Relaxed structures: Fm-3m CaF2(111) on P21/c LaVO4(010)

7 cells of CaF2(111) on 2 of LaVO4(010), with [1-21] along [100]; the film is strained by +1.9% and −0.1% in the plane and −0.8% along its normal. The learned potential PET-MAD placed the film on the substrate, for up to three pairs of terminations. DFT then relaxed up to 6 Å on each side of the interface, with the rest of the substrate held and the rest of the film rigid, and the same atoms of each slab alone.

The interface (42 Ca, 84 F, 20 La, 80 O and 20 V atoms), relaxed in r2SCAN+rVV10:
246
Lattice="6.707 0 0 3.0819 13.5573 0 0 0 50.4" pbc="T T F"
O 4.454 5.15 6.89
O 9.348 11.929 6.89
O 6.929 6.565 7.454
O 5.116 13.344 7.454
V 5.796 5.399 7.913
V 3.983 12.177 7.913
La 2.387 5.332 8.027
La 7.282 12.11 8.027
O 2.453 2.802 8.119
O 7.347 9.58 8.119
O 6.85 4.057 8.182
O 5.037 10.835 8.182
O 4.662 0.905 8.523
O 2.85 7.684 8.523
V 3.544 2.06 9.176
V 8.439 8.839 9.176
La 6.923 1.865 9.277
La 5.111 8.644 9.277
O 5.062 6.028 9.351
O 3.25 12.807 9.351
O 4.634 3.218 9.747
O 2.821 9.997 9.747
O 2.47 1.496 10.406
O 2.429 5.22 10.417
O 7.365 8.274 10.406
O 7.324 11.998 10.417
O 6.993 3.504 11.139
O 5.18 10.282 11.139
O 6.534 0.804 11.544
La 4.691 4.907 11.526
O 4.721 7.582 11.544
La 2.878 11.685 11.526
V 1.301 4.756 11.633
V 6.195 11.535 11.633
O 6.896 5.952 12.075
O 5.083 12.73 12.075
O 4.477 2.595 12.436
O 2.665 9.374 12.436
V 5.573 1.352 12.844
V 3.76 8.131 12.844
La 2.255 1.513 12.905
O 2.265 4.159 12.914
La 7.15 8.291 12.905
O 7.159 10.938 12.914
O 4.495 0.11 13.27
O 2.682 6.889 13.27
O 4.868 5.045 14.024
O 3.056 11.824 14.024
O 6.733 1.734 14.06
O 4.921 8.512 14.06
O 7.107 6.669 14.814
O 5.294 13.447 14.814
O 2.63 2.619 15.17
La 2.639 5.266 15.179
V 6.029 5.427 15.24
O 7.524 9.398 15.17
La 7.534 12.044 15.179
V 4.216 12.205 15.24
O 7.124 4.183 15.648
O 5.312 10.962 15.648
O 4.677 0.794 16.065
O 2.865 7.573 16.065
La 6.899 1.877 16.534
V 3.582 2.037 16.473
O 5.077 6.009 16.543
La 5.086 8.655 16.534
V 8.476 8.816 16.473
O 3.265 12.787 16.543
O 4.659 3.279 16.899
O 2.847 10.058 16.899
O 2.421 1.656 17.689
O 2.474 5.123 17.653
O 7.315 8.434 17.689
O 7.368 11.902 17.653
O 6.942 3.499 18.443
O 5.13 10.278 18.443
O 6.524 0.77 18.799
La 4.703 4.902 18.808
O 4.712 7.549 18.799
La 2.89 11.681 18.808
V 1.313 4.741 18.869
V 6.207 11.52 18.869
O 6.919 5.981 19.235
O 5.128 12.775 19.232
O 4.421 2.567 19.628
O 2.604 9.331 19.628
V 5.547 1.374 20.074
V 3.734 8.143 20.067
La 7.106 8.274 20.142
La 2.213 1.531 20.177
O 2.246 4.195 20.193
O 7.164 10.98 20.181
O 4.546 0.113 20.585
O 2.747 6.858 20.551
O 6.652 1.852 21.296
O 4.874 8.62 21.254
O 3.161 11.664 21.294
O 4.915 4.872 21.383
O 5.22 13.414 21.95
O 7.131 6.559 21.974
O 7.393 9.357 22.336
O 2.613 2.689 22.408
La 2.668 5.28 22.444
La 7.593 12.013 22.418
V 6.012 5.447 22.596
V 4.183 12.238 22.559
O 5.382 11.153 23.242
O 7.074 4.282 23.316
O 2.725 7.546 23.419
O 4.325 0.687 23.494
O 3.045 12.984 23.577
O 4.973 6.233 23.666
La 5.032 8.801 23.677
V 8.401 8.89 23.663
La 6.484 1.91 23.772
V 3.237 1.976 23.834
O 2.773 10.161 23.864
O 4.283 3.13 24.517
O 1.889 1.541 24.792
O 7.233 8.746 24.905
F 4.757 9.114 25.986
F 5.904 1.341 26.058
F 5.577 5.369 26.497
F 2.226 7.148 26.51
F 8.777 11.144 26.504
F 5.49 12.938 26.538
F 2.193 3.526 26.564
Ca 1.324 1.419 27.134
Ca 4.444 3.475 27.075
Ca 7.746 5.332 27.231
Ca 7.85 9.133 27.161
Ca 4.258 11.142 27.188
Ca 7.673 13.007 27.16
Ca 4.357 7.19 27.281
F 3.582 1.449 27.831
F 6.637 3.281 27.91
F 6.574 7.384 27.935
F 6.473 10.864 27.884
F 3.165 13.119 27.945
F 3.34 5.306 28.037
F 3.271 9.167 28.045
F 7.608 13.01 29.436
F 1.249 1.449 29.464
F 4.467 3.377 29.506
F 7.746 5.331 29.49
F 4.313 11.162 29.503
F 4.404 7.247 29.572
F 7.749 9.182 29.551
Ca 3.427 1.444 30.247
Ca 6.702 3.364 30.239
Ca 6.557 11.097 30.249
Ca 3.323 5.295 30.304
Ca 6.634 7.267 30.288
Ca 3.242 9.195 30.313
Ca 3.188 13.072 30.264
F 5.652 1.413 31.009
F 2.229 3.371 31.038
F 5.564 5.298 31.048
F 5.479 9.197 31.046
F 8.796 11.146 31.042
F 5.42 13.062 31.035
F 2.159 7.23 31.053
F 3.401 1.457 32.605
F 6.716 3.394 32.605
F 3.324 5.33 32.605
F 6.638 7.267 32.605
F 3.246 9.204 32.605
F 6.561 11.141 32.605
F 3.168 13.077 32.605
Ca 5.636 1.452 33.373
Ca 2.244 3.388 33.373
Ca 5.559 5.325 33.373
Ca 2.167 7.262 33.373
Ca 5.481 9.199 33.373
Ca 8.796 11.135 33.373
Ca 5.404 13.072 33.373
F 1.164 1.445 34.141
F 4.479 3.381 34.141
F 7.793 5.318 34.141
F 4.401 7.255 34.141
F 7.716 9.192 34.141
F 4.324 11.128 34.141
F 7.638 13.065 34.141
F 5.637 1.457 35.712
F 2.244 3.394 35.712
F 5.559 5.33 35.712
F 2.167 7.267 35.712
F 5.482 9.204 35.712
F 8.796 11.141 35.712
F 5.404 13.077 35.712
Ca 1.165 1.452 36.48
Ca 4.48 3.388 36.48
Ca 7.795 5.325 36.48
Ca 4.402 7.262 36.48
Ca 7.717 9.199 36.48
Ca 4.325 11.135 36.48
Ca 7.639 13.072 36.48
F 3.4 1.445 37.248
F 6.714 3.381 37.248
F 3.322 5.318 37.248
F 6.637 7.255 37.248
F 3.245 9.192 37.248
F 6.559 11.128 37.248
F 3.167 13.065 37.248
F 1.167 1.464 38.821
F 4.481 3.401 38.821
F 7.796 5.337 38.821
F 4.404 7.274 38.821
F 7.719 9.211 38.821
F 4.326 11.148 38.821
F 7.641 13.084 38.821
Ca 3.398 1.462 39.593
Ca 6.713 3.398 39.593
Ca 3.32 5.335 39.593
Ca 6.635 7.272 39.593
Ca 3.243 9.209 39.593
Ca 6.558 11.146 39.593
Ca 3.165 13.082 39.593
F 5.636 1.456 40.361
F 2.244 3.393 40.361
F 5.559 5.33 40.361
F 2.167 7.267 40.361
F 5.481 9.203 40.361
F 8.796 11.14 40.361
F 5.404 13.077 40.361
F 3.406 1.482 41.908
F 6.721 3.418 41.908
F 3.329 5.355 41.908
F 6.644 7.292 41.908
F 3.251 9.229 41.908
F 6.566 11.165 41.908
F 3.174 13.102 41.908
Ca 5.639 1.475 42.683
Ca 2.247 3.412 42.683
Ca 5.562 5.348 42.683
Ca 2.17 7.285 42.683
Ca 5.484 9.222 42.683
Ca 8.799 11.159 42.683
Ca 5.407 13.095 42.683
F 1.168 1.481 43.477
F 4.483 3.417 43.477
F 7.798 5.354 43.477
F 4.405 7.291 43.477
F 7.72 9.228 43.477
F 4.328 11.164 43.477
F 7.642 13.101 43.477

The strained slab of Fm-3m CaF2(111) alone (42 Ca and 84 F atoms), relaxed in r2SCAN+rVV10:
126
Lattice="6.707 0 0 3.0819 13.5573 0 0 0 30.24" pbc="T T F"
F 5.632 1.419 6.572
F 2.24 3.355 6.572
F 5.555 5.292 6.572
F 2.163 7.229 6.572
F 5.477 9.165 6.572
F 8.792 11.102 6.572
F 5.4 13.039 6.572
Ca 1.159 1.422 7.364
Ca 4.474 3.359 7.364
Ca 7.788 5.295 7.364
Ca 4.396 7.232 7.364
Ca 7.711 9.169 7.364
Ca 4.319 11.106 7.364
Ca 7.633 13.043 7.364
F 3.395 1.417 8.139
F 6.709 3.354 8.139
F 3.317 5.29 8.139
F 6.632 7.227 8.139
F 3.239 9.164 8.139
F 6.554 11.101 8.139
F 3.162 13.037 8.139
F 1.158 1.441 9.684
F 4.472 3.378 9.684
F 7.787 5.314 9.684
F 4.395 7.251 9.684
F 7.71 9.188 9.684
F 4.317 11.125 9.684
F 7.632 13.061 9.684
Ca 3.392 1.438 10.454
Ca 6.706 3.374 10.454
Ca 3.314 5.311 10.454
Ca 6.629 7.248 10.454
Ca 3.236 9.185 10.454
Ca 6.551 11.121 10.454
Ca 3.159 13.058 10.454
F 5.627 1.434 11.224
F 2.234 3.371 11.224
F 5.549 5.308 11.224
F 2.157 7.245 11.224
F 5.471 9.181 11.224
F 8.786 11.118 11.224
F 5.394 13.055 11.224
F 3.392 1.455 12.796
F 6.707 3.392 12.796
F 3.314 5.329 12.796
F 6.629 7.265 12.796
F 3.237 9.202 12.796
F 6.551 11.139 12.796
F 3.159 13.076 12.796
Ca 5.627 1.45 13.564
Ca 2.235 3.386 13.564
Ca 5.55 5.323 13.564
Ca 2.157 7.26 13.564
Ca 5.472 9.197 13.564
Ca 8.787 11.134 13.564
Ca 5.394 13.07 13.564
F 1.155 1.443 14.332
F 4.469 3.38 14.332
F 7.784 5.316 14.332
F 4.392 7.253 14.332
F 7.707 9.19 14.332
F 4.314 11.127 14.332
F 7.629 13.063 14.332
F 5.628 1.455 15.904
F 2.235 3.392 15.904
F 5.55 5.329 15.904
F 2.158 7.265 15.904
F 5.472 9.202 15.904
F 8.787 11.139 15.904
F 5.395 13.076 15.904
Ca 1.156 1.45 16.671
Ca 4.471 3.386 16.671
Ca 7.785 5.323 16.671
Ca 4.393 7.26 16.671
Ca 7.708 9.197 16.671
Ca 4.315 11.134 16.671
Ca 7.63 13.07 16.671
F 3.39 1.443 17.439
F 6.705 3.38 17.439
F 3.313 5.316 17.439
F 6.628 7.253 17.439
F 3.235 9.19 17.439
F 6.55 11.127 17.439
F 3.158 13.063 17.439
F 1.157 1.462 19.012
F 4.472 3.399 19.012
F 7.787 5.335 19.012
F 4.394 7.272 19.012
F 7.709 9.209 19.012
F 4.317 11.146 19.012
F 7.632 13.082 19.012
Ca 3.389 1.46 19.784
Ca 6.703 3.397 19.784
Ca 3.311 5.333 19.784
Ca 6.626 7.27 19.784
Ca 3.233 9.207 19.784
Ca 6.548 11.144 19.784
Ca 3.156 13.08 19.784
F 5.627 1.454 20.552
F 2.235 3.391 20.552
F 5.55 5.328 20.552
F 2.157 7.265 20.552
F 5.472 9.202 20.552
F 8.787 11.138 20.552
F 5.394 13.075 20.552
F 3.397 1.48 22.099
F 6.712 3.417 22.099
F 3.32 5.353 22.099
F 6.634 7.29 22.099
F 3.242 9.227 22.099
F 6.557 11.164 22.099
F 3.164 13.1 22.099
Ca 5.63 1.473 22.874
Ca 2.238 3.41 22.874
Ca 5.553 5.346 22.874
Ca 2.16 7.283 22.874
Ca 5.475 9.22 22.874
Ca 8.79 11.157 22.874
Ca 5.397 13.094 22.874
F 1.159 1.479 23.668
F 4.474 3.416 23.668
F 7.788 5.352 23.668
F 4.396 7.289 23.668
F 7.711 9.226 23.668
F 4.318 11.163 23.668
F 7.633 13.099 23.668
